Relaxed structures: amorphous SiO2/HfO2 with an oxide layer of 75% Ga and 25% B

Each slab has the added oxide between SiO2 below and HfO2 above. Learned potentials melted, quenched and relaxed it. DFT then relaxed only its middle, for up to 12 steps.

A slab (B2Ga6Hf24O108Si24), relaxed in r2SCAN:
164
Lattice="10.5 0 0 0 10.5 0 0 0 29" pbc="T T F"
O 4.816 9.271 5.472
O 5.303 1.534 5.598
O 2.946 6.941 5.695
O 7.318 10.379 5.683
O 1.127 8.597 5.786
O 5.71 4.229 5.899
Si 5.718 0.02 6.045
O 1.994 0.681 6.115
O 5.503 6.865 6.18
Si 4.252 7.87 6.188
O 0.053 6.23 6.262
O 3.381 3.003 6.446
O 7.854 5.862 6.398
Si 1.434 7.113 6.381
O 9.991 10.393 6.389
Si 5.011 2.874 6.48
O 0.699 2.908 6.555
Si 1.025 9.971 6.614
Si 8.499 0.38 6.695
O 8.59 2.023 6.673
Si 6.28 5.552 6.686
Si 2.096 2.129 6.871
Si 9.253 5.872 7.23
Si 9.8 2.844 7.402
O 5.594 0.103 7.668
O 3.852 8.416 7.654
O 9.397 4.352 7.769
O 5.571 2.79 8.024
O 1.685 7.072 8
O 1.512 9.627 8.144
O 8.112 10.235 8.138
O 6.005 5.307 8.287
O 2.183 1.842 8.476
O 9.069 6.907 8.493
Si 2.499 8.381 8.536
O 10.091 1.973 8.739
Si 6.66 10.375 8.85
Si 5.738 3.947 9.163
Si 0.988 1.856 9.566
O 5.821 9.164 9.617
O 3.039 8.625 10.011
O 6.86 0.867 10.124
O 7.072 3.573 10.085
Si 9.104 6.835 10.106
O 4.552 4.337 10.172
O 0.758 0.561 10.492
O 4.894 6.957 10.492
Si 4.608 8.543 10.507
O 1.329 3.039 10.653
O 8.903 5.33 10.667
O 10.469 7.491 10.714
O 7.867 7.702 10.703
Si 4.894 5.551 11.237
Si 7.683 4.474 11.312
Si 7.316 0.722 11.674
O 8.916 1.049 11.698
O 6.397 5.302 11.791
Si 10.448 0.56 11.905
O 4.511 9.196 11.98
O 3.365 2.267 12.235
Si 1.834 2.706 12.159
Si 0.082 7.994 12.267
Si 7.702 8.078 12.271
O 7.227 9.674 12.258
O 3.846 5.514 12.408
O 0.235 9.59 12.45
O 6.325 1.536 12.668
O 8.263 3.878 12.729
O 0.749 1.661 12.841
O 1.274 7.25 13.017
O 9.122 7.702 12.955
O 1.641 4 13.187
O 6.506 7.495 13.153
Ga 4.658 1.795 13.412
Hf 5.451 9.071 13.712
Ga 3.296 4.702 13.851
B 8.414 4.324 14.026
O 8.929 0.213 14.319
O 9.669 5.033 14.317
O 4.317 0.314 14.411
O 4.208 3.256 14.716
Ga 0.514 3.734 14.663
Ga 1.816 7.451 14.688
B 7.704 0.427 14.896
O 3.188 6.191 14.946
O 6.819 9.892 14.955
O 7.622 4.141 15.089
O 9.952 2.678 15.617
O 4.947 8.398 15.603
O 2.39 8.924 15.617
O 7.945 7.282 15.699
O 7.594 1.489 15.757
O 1.929 3.724 15.796
Ga 9.37 6.243 15.775
Hf 9.76 0.732 16.05
O 0.464 7.188 15.963
Si 3.393 3.196 16.224
Hf 4.006 10.129 16.34
Ga 4.055 6.35 16.566
Hf 6.941 8.504 16.756
O 3.493 1.686 16.854
Hf 8.171 3.181 16.853
O 3.923 4.459 17.13
O 8.58 9.751 17.065
O 0.606 10.328 17.134
O 9.175 5.183 17.344
O 5.606 6.789 17.383
Hf 1.442 8.464 17.442
O 5.705 10.237 17.509
O 2.634 6.746 17.742
O 9.247 1.65 17.861
O 2.924 9.737 18.018
O 6.646 2.797 18.08
O 7.614 7.684 18.666
O 10.319 8.2 18.67
O 2.214 3.064 18.768
Hf 9.503 10.268 18.813
Hf 2.575 4.978 18.904
Hf 2.477 1.137 19.016
Hf 6.141 1.109 18.959
Hf 9.438 6.395 19.057
Hf 6.188 6.352 19.237
O 0.704 5.493 19.546
O 7.702 0.088 19.642
O 4.308 0.716 19.646
O 7.774 5.284 19.646
O 0.811 0.223 19.662
O 4.38 5.396 19.654
O 2.531 1.476 21.269
O 6.027 1.472 21.27
O 9.532 1.471 21.275
O 2.533 6.726 21.276
O 6.029 6.722 21.279
O 9.528 6.722 21.279
O 2.526 4.199 21.471
O 6.027 4.198 21.47
O 9.532 4.195 21.47
O 6.03 9.445 21.469
O 9.528 9.446 21.466
O 2.527 9.45 21.474
Hf 0.778 0.062 21.756
Hf 4.28 0.06 21.757
Hf 7.778 0.061 21.756
Hf 0.779 5.311 21.763
Hf 4.278 5.312 21.764
Hf 7.781 5.312 21.761
Hf 2.528 2.723 22.856
Hf 6.027 2.725 22.854
Hf 9.529 2.725 22.857
Hf 2.528 7.976 22.86
Hf 6.03 7.974 22.861
Hf 9.529 7.978 22.858
O 0.786 1.43 23.229
O 4.28 1.43 23.228
O 7.772 1.433 23.226
O 0.785 6.683 23.233
O 4.279 6.679 23.238
O 7.781 6.682 23.234
O 0.777 3.87 23.289
O 4.275 3.87 23.285
O 7.78 3.872 23.281
O 0.774 9.123 23.283
O 4.28 9.12 23.282
O 7.78 9.123 23.282

A slab (B2Ga6Hf24O108Si24), relaxed in r2SCAN:
164
Lattice="10.5 0 0 0 10.5 0 0 0 29" pbc="T T F"
O 3.835 1.949 5.448
O 5.42 7.312 5.447
O 4.566 9.791 5.53
O 7.179 9.641 5.608
O 4.214 4.76 5.695
O 2.009 0.063 5.882
O 0.617 8.298 5.939
O 9.753 10.49 5.94
O 2.869 7.014 5.986
Si 5.799 8.831 6.013
Si 3.579 0.453 6.091
O 0.619 5.64 6.074
Si 4.319 6.324 6.19
O 7.817 1.751 6.297
Si 3.627 3.347 6.294
Si 8.202 0.136 6.42
Si 0.658 9.84 6.436
O 2.006 3.444 6.472
Si 1.352 7.005 6.534
O 9.778 3.491 6.582
Si 0.667 4.243 6.904
Si 8.435 2.931 7.282
O 5.976 8.555 7.606
O 3.978 0.544 7.669
O 4.425 3.103 7.69
O 7.401 4.099 7.805
O 4.625 6.351 7.793
O 0.725 9.852 8.045
O 8.092 10.269 8.015
O 1.272 7.04 8.168
O 9.266 6.048 8.449
Si 4.677 1.736 8.528
O 0.771 4.534 8.503
O 8.822 2.155 8.649
Si 5.634 7.336 8.619
O 6.238 1.427 8.852
Si 7.956 5.21 8.942
Si 0.301 6.015 8.997
Si 7.788 0.97 9.063
O 6.863 6.361 9.069
O 2.759 9.29 9.579
Si 1.133 9.674 9.574
O 3.884 1.512 9.947
O 5.135 8.001 9.996
O 10.436 8.819 10.194
O 8.368 4.478 10.336
Si 3.115 0.174 10.439
O 7.815 0.393 10.531
O 1.499 0.489 10.561
O 0.357 6.364 10.573
Si 10.131 7.655 11.292
Si 4.677 8.424 11.454
O 8.566 7.339 11.573
O 4.115 10.004 11.608
O 8.877 2.334 11.871
Si 8.663 3.937 11.857
Si 8.161 0.898 12.024
O 3.6 7.425 12.057
O 9.998 4.603 12.534
O 5.97 8.635 12.48
O 9.255 10.329 12.461
O 7.36 4.168 12.73
O 0.284 8.212 12.682
O 4.398 4.996 12.81
O 6.83 0.867 12.957
O 1.883 5.825 13.097
Ga 7.622 7.7 13.08
Si 3.437 6.243 13.176
Ga 5.506 10.247 13.399
Si 9.927 9.345 13.532
Ga 5.99 4.796 13.6
Si 0.629 4.949 13.644
O 6.719 6.479 14.134
O 1.312 3.562 14.187
O 8.709 8.553 14.274
O 0.332 10.274 14.445
O 4.111 0.249 14.493
O 3.404 2.552 14.604
O 3.956 6.848 14.605
B 3.262 1.24 14.934
B 2.477 3.569 14.902
O 10.431 5.773 14.851
O 5.895 8.974 15.222
O 5.771 4.382 15.421
O 6.092 1.654 15.684
Hf 5.584 7.045 15.694
O 2.768 4.53 15.816
O 2.368 0.952 15.971
Ga 0.84 10.243 16.135
Ga 0.409 6.847 16.168
Ga 5.659 10.459 16.245
Si 5.721 3.064 16.323
O 1.318 8.43 16.316
O 9.915 0.24 17.326
O 4.418 2.952 17.357
O 6.766 6.362 17.435
O 4.246 6.828 17.372
O 9.63 6.388 17.456
O 4.302 10.127 17.497
O 6.866 3.257 17.565
O 9.376 3.217 17.742
O 1.69 6.476 17.708
O 6.927 10.465 17.658
Hf 2.925 4.838 17.797
O 1.816 3.101 17.853
Hf 2.851 8.33 17.95
Hf 8.392 1.425 18.025
Hf 8.295 4.98 18.04
O 1.827 10.154 18.012
Hf 2.946 1.371 18.061
Hf 5.654 6.723 19.139
O 4.478 4.873 19.154
Hf 5.688 10.036 19.249
Hf 5.598 3.129 19.297
Hf 0.352 3.199 19.283
Hf 0.248 6.699 19.279
O 4.396 8.402 19.34
O 9.767 8.434 19.334
Hf 0.228 10.124 19.286
O 4.466 1.407 19.422
O 9.634 1.373 19.584
O 9.639 4.961 19.568
O 1.701 1.453 19.724
O 7.025 1.529 19.673
O 1.712 4.868 19.667
O 6.989 4.915 19.663
O 1.775 8.245 19.665
O 6.852 8.376 19.695
O 5.821 10.152 21.349
O 0.573 3.148 21.357
O 5.819 3.164 21.356
O 0.577 6.651 21.359
O 5.822 6.654 21.356
O 0.57 10.157 21.352
O 8.352 6.652 21.546
O 3.097 10.157 21.544
O 3.097 3.158 21.556
O 8.347 3.158 21.551
O 3.1 6.655 21.552
O 8.344 10.153 21.555
Hf 1.982 1.406 21.838
Hf 7.235 1.406 21.838
Hf 1.984 4.906 21.843
Hf 7.231 4.906 21.841
Hf 1.985 8.406 21.836
Hf 7.234 8.401 21.837
Hf 4.568 3.157 22.942
Hf 9.819 3.153 22.939
Hf 4.57 6.656 22.942
Hf 9.818 6.652 22.939
Hf 4.568 10.155 22.932
Hf 9.821 10.153 22.937
O 0.612 1.401 23.311
O 5.861 1.407 23.304
O 0.611 4.901 23.313
O 5.862 4.909 23.316
O 0.612 8.408 23.305
O 5.862 8.406 23.308
O 3.421 1.404 23.363
O 8.672 1.407 23.365
O 3.421 4.909 23.373
O 8.67 4.906 23.367
O 3.421 8.41 23.363
O 8.671 8.399 23.365

A slab (B2Ga6Hf24O108Si24), relaxed in r2SCAN:
164
Lattice="10.5 0 0 0 10.5 0 0 0 29" pbc="T T F"
O 3.696 0.195 5.447
O 1.957 2.213 5.485
O 0.95 10.071 5.534
O 6.264 9.827 5.647
O 7.103 7.134 5.82
O 8.821 9.131 5.83
Si 2.177 0.62 5.907
O 6.562 4.452 5.915
O 9.173 5.46 5.911
O 1.336 4.87 6.001
O 0.394 7.495 6.162
Si 5.102 0.3 6.303
O 3.919 3.954 6.259
Si 7.304 8.705 6.275
Si 10.387 9.056 6.318
O 5.554 1.892 6.423
Si 2.313 3.588 6.351
Si 7.601 5.665 6.357
Si 0.138 5.901 6.512
Si 5.445 3.518 6.717
O 2.238 0.575 7.515
O 4.855 10.169 7.788
O 2.057 3.175 7.898
O 6.982 8.707 7.888
O 10.259 9.547 7.861
O 7.612 5.646 7.98
O 0.058 5.784 8.126
O 5.776 3.847 8.307
Si 1.889 1.726 8.583
O 4.657 7.613 8.693
Si 5.565 8.991 8.653
O 0.335 1.472 8.979
Si 6.919 4.729 9.111
Si 10.296 10.442 9.189
O 1.998 7.458 9.298
Si 0.791 6.32 9.473
O 8.734 0.146 9.562
O 7.96 3.523 9.616
Si 3.518 7.623 9.907
O 6.093 9.898 9.866
O 2.638 1.646 9.996
O 1.594 5.042 10.073
O 10.073 6.877 10.405
O 0.564 9.607 10.376
O 6.486 5.448 10.521
Si 7.517 10.194 10.559
O 3.893 9.008 10.726
O 3.817 6.306 10.784
O 8.057 8.681 10.947
Si 8.194 2.672 10.981
Si 2.828 5.078 11.139
O 7.345 1.265 11.21
O 3.723 3.7 11.15
Si 3.187 2.182 11.41
O 9.724 2.385 11.394
Si 9.053 7.55 11.493
O 4.232 1.034 11.809
Si 0.805 9.142 11.927
Si 4.554 9.941 11.945
O 7.604 3.7 12.137
Si 7.061 5.246 12.063
O 8.219 6.367 12.228
O 1.992 8.073 12.243
O 6.155 9.847 12.27
O 2.128 5.332 12.546
O 9.99 8.372 12.546
O 2.103 2.443 12.662
O 1.056 10.499 12.728
Hf 0.066 1.666 13.01
O 8.841 0.573 13.294
O 3.861 9.446 13.325
Ga 6.933 0.539 13.427
O 6.179 5.186 13.47
Si 2.954 8.126 13.589
Ga 1.99 4.053 13.734
O 3.918 6.887 13.926
O 0.166 3.568 14.01
O 6.095 1.925 14.145
Ga 6.695 3.571 14.39
O 7.394 9.755 14.822
Ga 9.265 10.067 14.799
O 8.438 3.632 14.902
O 2.029 8.312 14.888
B 9.736 3.697 15.045
O 0.024 1.03 15.125
O 2.713 4.67 15.269
Hf 5.064 6.161 15.331
O 6.287 7.67 15.32
B 6.848 8.836 15.727
O 9.786 8.723 15.841
O 5.778 4.204 15.978
O 10.287 3.829 16.324
Ga 1.202 1.116 16.497
Hf 0.997 8.226 16.519
Ga 1.509 4.594 16.596
O 2.295 2.533 16.915
O 6.935 9.213 17.029
O 0.947 6.259 17.163
O 4.351 6.529 17.2
O 1.675 10.015 17.206
O 4.618 1.466 17.704
Hf 5.673 3.128 17.731
O 7.698 2.43 17.839
O 7.737 6.741 17.849
O 0.224 1.343 18.097
Hf 9.648 3.039 18.2
O 3.811 4.059 18.405
Si 2.543 3.042 18.47
O 1.25 4.072 18.557
O 0.591 8.272 18.631
Hf 7.492 8.499 18.746
O 6.056 4.664 19.031
O 9.473 4.791 19.11
Hf 4.364 6.034 19.082
O 8.904 9.949 19.132
Hf 0.545 6.324 19.225
Hf 0.808 10.148 19.218
Hf 4.333 0.466 19.406
Hf 7.611 0.986 19.418
Hf 7.715 5.666 19.438
O 6.119 9.967 19.422
O 2.684 9.864 19.649
O 2.646 2.026 19.704
O 2.504 6.65 19.698
O 6.014 7.207 19.791
O 5.864 2.036 19.852
O 9.214 2.143 19.932
O 9.207 7.231 19.907
O 0.663 0.775 21.481
O 4.16 0.776 21.48
O 7.665 0.776 21.48
O 0.665 6.025 21.479
O 4.168 6.027 21.48
O 7.669 6.026 21.476
O 0.668 3.304 21.678
O 4.169 3.303 21.68
O 7.67 3.305 21.677
O 0.668 8.553 21.674
O 4.168 8.555 21.674
O 7.666 8.554 21.671
Hf 2.417 2.192 21.965
Hf 5.92 2.193 21.964
Hf 9.418 2.191 21.966
Hf 2.418 7.443 21.961
Hf 5.917 7.442 21.959
Hf 9.417 7.442 21.959
Hf 0.668 4.778 23.066
Hf 4.169 4.778 23.066
Hf 7.67 4.781 23.064
Hf 0.666 10.028 23.064
Hf 4.166 10.029 23.064
Hf 7.666 10.026 23.063
O 2.415 0.823 23.438
O 5.914 0.824 23.436
O 9.416 0.825 23.441
O 2.418 6.073 23.434
O 5.92 6.074 23.433
O 9.417 6.077 23.437
O 2.417 3.631 23.494
O 5.921 3.634 23.491
O 9.418 3.635 23.491
O 2.416 8.883 23.486
O 5.917 8.882 23.487
O 9.415 8.883 23.483

A slab (B2Ga6Hf24O108Si24), relaxed in r2SCAN:
164
Lattice="10.5 0 0 0 10.5 0 0 0 29" pbc="T T F"
O 8.274 3.358 5.469
O 6.327 1.685 5.551
O 5.627 4.313 5.785
O 10.084 5.055 5.879
O 4.597 10.316 5.911
O 1.891 0.118 6.01
Si 6.782 3.162 6.041
O 0.167 2.249 6.184
Si 9.652 3.538 6.325
O 1.067 7.062 6.331
O 9.786 10.264 6.31
O 9.02 7.674 6.351
O 7.184 9.766 6.413
Si 5.993 0.391 6.479
O 3.303 5.57 6.626
O 3.271 8.268 6.551
Si 3.222 9.884 6.631
Si 0.534 0.724 6.713
Si 10.114 6.482 6.689
Si 8.67 9.215 6.841
Si 2.508 6.942 7.043
Si 4.653 4.762 7.05
O 6.888 3.154 7.669
O 4.352 3.371 7.887
O 9.363 3.619 7.909
O 5.704 0.952 8.002
O 5.41 5.811 8.016
O 3.261 10.345 8.183
O 0.81 0.624 8.343
O 9.987 6.098 8.281
Si 5.638 2.513 8.476
O 8.748 9.251 8.463
O 2.224 7.022 8.635
Si 9.175 4.836 8.947
O 6.569 7.898 8.961
Si 2.168 0.381 9.232
O 7.698 5.417 9.211
Si 6.348 6.304 9.216
Si 7.633 8.977 9.601
O 2.598 1.821 9.921
O 5.692 2.23 10.087
O 2.265 4.616 10.098
Si 2.228 6.264 10.066
O 6.949 10.339 10.164
O 9.971 4.58 10.289
O 1.771 9.718 10.252
O 5.923 5.985 10.78
O 3.591 6.748 10.752
O 8.449 8.217 10.765
Si 2.352 3.138 10.861
O 1.143 7.12 10.937
Si 5.969 0.848 10.998
Si 1.417 8.665 11.414
O 4.662 10.398 11.364
O 0.959 2.923 11.643
Si 10.063 3.739 11.648
O 8.835 2.725 11.672
Si 4.765 6.484 11.795
O 3.508 3.186 12.022
Si 9.012 8.7 12.193
O 0.08 9.1 12.183
O 6.44 1.449 12.441
O 5.135 7.936 12.446
O 2.676 8.816 12.42
Si 4.217 9.303 12.488
O 8.178 9.994 12.603
Ga 7.505 2.849 12.851
O 10.055 4.808 12.87
O 4.311 5.45 12.986
O 8.758 7.505 13.232
Si 3.835 3.939 13.425
O 7.308 4.533 13.515
Hf 8.729 5.727 13.958
O 4.346 9.954 13.96
Ga 7.99 0.228 14.169
O 5.058 3.225 14.255
O 8.463 1.985 14.392
O 2.579 3.805 14.475
O 9.368 9.731 15.225
O 6.756 9.867 15.303
B 5.744 3.523 15.404
O 9.657 4.574 15.494
O 7.793 6.873 15.72
Ga 9.301 2.793 15.778
Hf 4.731 9.845 15.82
O 0.435 1.799 15.937
Ga 2.066 2.826 15.891
O 6.456 2.524 16.023
O 5.678 4.769 16.006
B 0.215 5.187 16.148
O 0.265 6.536 16.112
Ga 7.982 8.681 16.06
O 3.433 1.094 16.232
O 3.788 8.221 16.448
Hf 10.403 0.016 16.703
O 1.055 4.372 16.85
Hf 6.337 6.337 16.981
O 8.522 0.512 17.387
O 6.172 8.417 17.423
O 1.362 9.186 17.442
O 8.674 3.092 17.527
O 5.271 0.399 17.626
O 9.146 8.6 17.604
O 2.646 2.853 17.673
Si 3.858 1.626 17.761
Hf 7.012 1.849 17.841
Hf 0.272 7.353 17.944
Ga 3.482 7.372 18.006
O 5.082 2.708 18.177
O 4.718 6.045 18.328
O 7.192 5.394 18.483
O 2.029 6.383 18.503
O 10.038 5.765 18.812
O 0.077 0.451 18.852
Hf 1.745 4.32 18.9
O 3.235 0.786 19.039
Hf 5.627 9.498 19.128
Hf 8.86 4.268 19.167
Hf 8.776 9.84 19.236
Hf 5.359 4.381 19.263
Hf 1.766 9.992 19.287
O 7.056 0.454 19.434
O 3.657 8.598 19.483
O 7.099 3.166 19.677
O 0.158 3.33 19.674
O 0.142 8.517 19.741
O 3.511 3.835 19.791
O 7.234 8.46 19.763
O 1.861 4.465 21.346
O 5.362 4.469 21.347
O 8.854 4.47 21.348
O 1.861 9.714 21.341
O 5.362 9.718 21.342
O 8.852 9.718 21.342
O 1.864 1.939 21.536
O 5.366 1.941 21.542
O 8.864 1.942 21.54
O 1.863 7.188 21.538
O 5.364 7.19 21.542
O 8.862 7.191 21.54
Hf 0.114 3.054 21.828
Hf 3.614 3.054 21.828
Hf 7.114 3.059 21.831
Hf 0.114 8.302 21.824
Hf 3.615 8.303 21.825
Hf 7.113 8.308 21.828
Hf 1.864 0.467 22.924
Hf 5.365 0.468 22.928
Hf 8.863 0.469 22.926
Hf 1.864 5.717 22.928
Hf 5.364 5.718 22.932
Hf 8.862 5.72 22.931
O 0.112 4.423 23.299
O 3.614 4.423 23.301
O 7.111 4.425 23.309
O 0.111 9.673 23.294
O 3.613 9.672 23.296
O 7.112 9.674 23.304
O 0.115 1.614 23.353
O 3.613 1.613 23.354
O 7.115 1.616 23.354
O 0.114 6.865 23.354
O 3.613 6.865 23.355
O 7.115 6.867 23.356

A slab (B2Ga6Hf24O108Si24), relaxed in r2SCAN:
164
Lattice="10.5 0 0 0 10.5 0 0 0 29" pbc="T T F"
O 10.432 10.447 5.227
O 2.629 0.649 5.327
O 0.204 5.222 5.325
O 7.85 9.579 5.35
O 2.8 4.302 5.444
O 0.784 2.546 5.505
O 8.093 5.905 5.516
O 5.471 4.987 5.556
O 6.049 7.687 5.709
O 9.876 7.841 5.678
O 5.212 10.276 5.723
Si 1.084 0.961 5.808
Si 1.238 4.073 5.906
Si 9.383 9.387 5.92
O 4.524 2.376 6.04
Si 6.55 6.152 6.023
Si 9.622 6.257 6.025
Si 4.257 4.004 6.139
Si 6.425 9.243 6.108
Si 4.026 0.804 6.196
O 1.032 0.646 7.396
O 1.184 4.244 7.518
O 9.28 9.691 7.525
O 6.723 6.075 7.617
O 9.85 6.064 7.644
O 3.598 0.367 7.729
O 4.113 4.438 7.697
O 6.734 9.429 7.71
Si 2.177 0.593 8.518
Si 0.467 5.274 8.538
Si 8.024 10.09 8.473
O 7.815 1.216 8.564
O 5.628 2.714 8.843
Si 4.707 4.024 9.125
Si 6.689 6.213 9.243
O 2.125 1.904 9.424
O 10.089 4.259 9.416
O 1.588 5.947 9.434
O 1.814 9.834 9.467
Si 6.933 2.118 9.584
O 5.62 5.149 9.791
O 6.133 7.64 9.76
O 8.083 5.854 10.02
O 8.16 9.577 10.009
O 3.539 7.409 10.147
O 7.859 3.243 10.238
O 3.541 3.861 10.222
Si 8.867 4.477 10.412
O 4.763 9.749 10.583
Si 2.205 6.694 10.73
Si 4.882 8.126 10.666
O 6.304 1.276 10.79
Si 2.693 2.606 10.752
Si 1.26 9.397 10.913
O 1.062 7.809 11.013
O 10.33 10.019 11.302
Si 5.008 0.608 11.419
O 3.759 1.619 11.482
Si 8.755 9.766 11.511
O 1.477 3.045 11.692
O 9.611 4.445 11.852
O 2.34 9.845 12.036
O 2.484 5.893 12.105
O 5.052 7.758 12.233
O 8.217 0.549 12.325
O 8.296 8.466 12.415
Si 0.236 3.543 12.618
O 5.38 0.243 12.998
O 10.012 2.222 13.206
O 7.493 3.021 13.266
Si 8.464 1.746 13.398
Ga 5.356 8.926 13.529
O 8.411 6.08 13.76
Si 8.136 7.635 13.808
O 0.783 4.37 13.881
Hf 2.205 9.736 13.944
Hf 2.285 5.69 14.088
O 1.599 7.787 14.069
Ga 7.782 4.472 14.36
O 0.451 10.352 14.365
O 2.803 1.2 14.456
O 6.615 7.927 14.453
Ga 4.594 0.874 14.757
O 3.144 3.864 14.827
O 4.175 9.498 14.834
O 8.323 1.041 14.889
O 9.156 8.302 14.921
O 6.088 5.036 14.995
O 3.735 6.429 15.432
Ga 0.326 7.571 15.4
O 5.68 2.094 15.531
Ga 4.857 3.755 15.543
Ga 5.555 6.705 15.623
O 8.555 3.715 15.821
Hf 9.64 10.29 15.798
Hf 1.924 2.425 15.92
O 1.17 6.09 15.943
O 0.503 1.13 16.75
O 0.254 8.753 16.835
Hf 7.834 2.335 16.938
O 3.221 1.573 17.035
O 4.299 4.411 17.148
O 5.806 7.496 17.189
O 1.539 3.976 17.273
Hf 2.756 5.79 17.326
O 8.629 0.476 17.424
O 2.716 7.827 17.88
O 6.554 3.141 18.122
O 9.099 5.29 18.297
O 9.318 2.648 18.489
O 8.881 7.553 18.59
Hf 0.806 8.116 18.646
Hf 10.306 0.918 18.744
Hf 4.723 7.944 18.737
Hf 0.157 4.182 18.754
B 8.307 6.273 18.753
O 4.434 9.912 18.797
Hf 3.274 0.93 18.907
Hf 5.11 4.126 18.998
O 4.061 5.984 18.988
O 1.222 6.076 19.035
B 8.471 8.819 19.059
O 1.609 9.951 19.245
O 1.316 2.297 19.311
O 7.235 9.246 19.317
O 9.634 9.536 19.26
O 7.144 6.107 19.434
O 3.983 2.646 19.555
O 5.378 7.939 20.741
O 0.272 4.376 20.848
O 5.489 4.585 20.949
O 0.298 7.836 20.936
O 0.176 0.801 20.971
O 2.742 7.909 21.017
O 5.554 0.943 21.074
O 2.82 4.447 21.076
O 2.759 0.791 21.163
Hf 1.919 2.655 21.304
Hf 1.713 6.109 21.323
Hf 6.746 9.604 21.31
O 8.014 4.148 21.366
Hf 1.631 9.605 21.387
Hf 6.955 5.974 21.494
O 7.99 7.999 21.537
O 8.065 0.515 21.962
Hf 4.229 7.882 22.431
Hf 6.867 2.453 22.452
Hf 9.593 4.333 22.55
Hf 4.349 4.583 22.585
Hf 9.651 7.675 22.588
Hf 4.281 0.696 22.684
Hf 9.826 0.996 22.683
O 0.59 2.659 22.83
O 3.505 2.66 22.755
O 0.399 6.085 22.892
O 3.086 6.2 22.921
O 5.578 6.412 22.868
O 5.524 9.419 22.88
O 8.459 6.025 23.011
O 2.975 9.542 22.993
O 10.498 9.57 23.036
O 8.677 2.605 23.392
O 6.037 3.938 23.372
O 5.807 1.386 23.692

A slab (B2Ga6Hf24O108Si24), relaxed in r2SCAN:
164
Lattice="10.5 0 0 0 10.5 0 0 0 29" pbc="T T F"
O 8.019 7.15 5.344
O 6.321 9.27 5.45
O 5.318 6.712 5.596
O 4.869 4.063 5.737
O 8.17 0.663 5.8
Si 6.573 7.713 5.923
O 5.598 1.404 5.972
O 0.346 6.641 5.992
O 3.066 2.214 6.15
Si 6.651 0.181 6.237
O 2.818 5.676 6.243
Si 4.449 5.534 6.337
O 0.367 1.914 6.388
Si 9.285 6.987 6.383
Si 4.62 2.615 6.47
O 8.524 3.012 6.569
Si 9.27 1.555 6.665
O 1.88 10.378 6.715
Si 1.857 1.486 6.947
Si 1.638 6.504 6.994
O 9.398 8.479 7.035
O 8.886 5.684 7.265
O 2.342 7.92 7.313
O 6.735 7.722 7.542
Si 8.494 4.187 7.682
O 6.513 10.289 7.835
O 4.791 5.529 7.932
Si 1.972 9.331 7.948
O 9.37 0.597 7.988
O 4.869 2.918 8.071
Si 9.541 9.507 8.291
O 7.057 4.287 8.382
O 2.27 1.735 8.535
O 1.124 5.967 8.46
O 9.59 3.572 8.71
Si 5.484 4.293 8.727
Si 6.81 8.898 8.652
O 0.569 9.319 8.785
O 3.149 9.835 8.94
O 8.333 9.025 9.274
Si 2.666 0.689 9.73
O 5.751 8.903 9.814
Si 1.233 5.747 10.071
Si 9.78 3.685 10.315
O 5.316 4.522 10.309
O 2.274 4.613 10.638
O 10.257 5.235 10.581
O 1.365 0.316 10.657
O 0.498 2.721 10.698
O 3.733 1.302 10.778
O 1.831 7.101 10.758
O 8.515 3.142 11.203
O 6.146 6.891 11.296
Si 5.576 8.41 11.317
Si 0.719 1.427 11.629
Si 5.544 5.443 11.62
O 3.987 8.471 11.575
Si 2.875 7.404 11.972
O 3.92 5.908 12.085
Si 2.806 4.589 12.188
O 7.294 0.867 12.254
O 9.82 1.13 12.347
Si 3.463 1.771 12.32
Si 8.437 2.008 12.407
O 3.815 3.357 12.428
O 6.334 9.242 12.427
O 1.875 1.741 12.707
O 6.386 4.723 12.744
B 7.165 10.185 12.936
O 4.27 0.852 13.338
O 2.172 7.701 13.334
O 1.859 5.037 13.361
O 8.244 2.767 13.818
O 7.799 9.804 14.092
Hf 7.495 4.794 14.428
Ga 1.99 6.528 14.743
O 8.891 6.348 14.791
Si 4.204 0.882 14.979
O 6.362 6.517 14.977
B 8.761 9.979 15.06
O 9.637 0.486 15.165
O 5.695 1.235 15.439
O 3.098 2.032 15.375
Ga 9.297 2.217 15.605
O 9.062 4.046 15.633
O 3.577 6.791 15.649
O 3.776 9.967 15.58
O 6.249 4.126 15.863
O 1.299 5.063 15.869
Ga 7.776 7.402 15.892
O 1.263 8.02 15.897
Ga 10.043 5.508 16.028
O 8.821 8.939 16.018
Ga 6.415 2.424 16.535
Hf 2.066 3.239 16.467
Hf 5.157 5.899 16.544
Hf 3.101 8.602 16.808
O 8.093 1.993 17.044
O 0.232 2.445 16.959
O 3.751 4.295 17.048
O 9.82 6.612 17.44
Hf 0.068 8.786 17.442
O 7.023 6.779 17.468
O 4.701 7.658 17.623
O 1.57 10.254 17.639
O 5.588 2.167 18.184
O 9.412 10.493 18.249
O 2.524 2.574 18.347
O 1.863 7.965 18.364
Hf 9.466 2.142 18.613
O 5.416 5.187 18.684
Hf 4.34 3.532 18.825
O 4.009 10.089 18.753
O 9.268 4.071 18.952
Hf 2.28 0.745 19.195
Hf 5.87 7.182 19.203
O 9.719 8.242 19.239
Hf 9.341 6.012 19.339
O 6.701 9.217 19.368
Hf 5.621 0.479 19.5
Ga 2.243 7.053 19.807
Hf 8.621 9.74 19.844
O 7.658 1.213 19.944
O 0.472 1.425 19.95
O 4.067 1.752 20.134
O 0.641 6.307 20.145
O 7.611 6.697 20.12
O 3.998 6.946 20.119
O 2.26 0.113 21.718
O 5.77 0.114 21.719
O 9.264 0.115 21.718
O 2.265 5.362 21.723
O 5.76 5.363 21.726
O 9.269 5.365 21.725
O 2.268 2.641 21.906
O 5.763 2.642 21.911
O 9.266 2.641 21.912
O 2.266 7.887 21.916
O 5.765 7.889 21.913
O 9.263 7.89 21.914
Hf 0.516 1.522 22.198
Hf 4.015 1.523 22.197
Hf 7.514 1.524 22.2
Hf 0.514 6.771 22.208
Hf 4.014 6.77 22.208
Hf 7.513 6.773 22.205
Hf 2.267 4.106 23.304
Hf 5.764 4.106 23.306
Hf 9.268 4.106 23.305
Hf 2.265 9.357 23.303
Hf 5.766 9.358 23.302
Hf 9.264 9.361 23.303
O 4.012 0.147 23.665
O 0.514 0.151 23.673
O 7.517 0.153 23.674
O 0.518 2.957 23.725
O 4.014 2.953 23.732
O 7.514 2.959 23.727
O 0.519 5.399 23.683
O 4.01 5.397 23.682
O 7.515 5.4 23.676
O 0.513 8.209 23.731
O 4.017 8.207 23.734
O 7.513 8.21 23.732
